Relaxed crystal structures

MnSn2F6 (Pnnm), relaxed in r2SCAN+U:
{"group": "Pnnm", "cell": {"a": 4.93, "b": 9.468, "c": 6.682}, "sites": [["Mn", "2a", 0, 0, 0], ["Sn", "4g", 0.3839, 0.2974, 0], ["F", "4g", 0.328, 0.8587, 0], ["F", "8h", 0.1818, 0.1477, 0.201]]}

MnZrF6 (Imma), relaxed in r2SCAN+U:
{"group": "Imma", "cell": {"a": 7.977, "b": 7.709, "c": 11.425}, "sites": [["Mn", "4a", 0, 0, 0], ["Zr", "4c", 0.25, 0.25, 0.25], ["F", "4e", 0, 0.25, 0.954], ["F", "4e", 0, 0.25, 0.3053], ["F", "16j", 0.1875, 0.0695, 0.1337]]}

MnNpF6 (R-3), relaxed in r2SCAN+U:
{"group": "R-3", "cell": {"a": 5.662, "c": 14.994}, "sites": [["Mn", "3a", 0, 0, 0], ["Np", "3b", 0, 0, 0.5], ["F", "18f", 0.2665, 0.3259, 0.0823]]}

MnNpF6 (Fm-3m), relaxed in r2SCAN+U:
{"group": "Fm-3m", "cell": {"a": 8.552}, "sites": [["Mn", "4a", 0, 0, 0], ["Np", "4b", 0.5, 0.5, 0.5], ["F", "24e", 0.2459, 0, 0]]}

MnPuF6 (Cmcm), relaxed in r2SCAN+U:
{"group": "Cmcm", "cell": {"a": 6.097, "b": 12.81, "c": 8.498}, "sites": [["Mn", "4c", 0, 0.1377, 0.25], ["Pu", "4c", 0, 0.8684, 0.25], ["F", "8g", 0.2116, 0.0043, 0.25], ["F", "8g", 0.2477, 0.2485, 0.25], ["F", "8f", 0, 0.1358, 0.4941]]}

MnNpF6 (I4/m), relaxed in r2SCAN+U:
{"group": "I4/m", "cell": {"a": 5.994, "c": 8.545}, "sites": [["Mn", "2a", 0, 0, 0], ["Np", "2b", 0, 0, 0.5], ["F", "4e", 0, 0, 0.2454], ["F", "8h", 0.2132, 0.2775, 0]]}
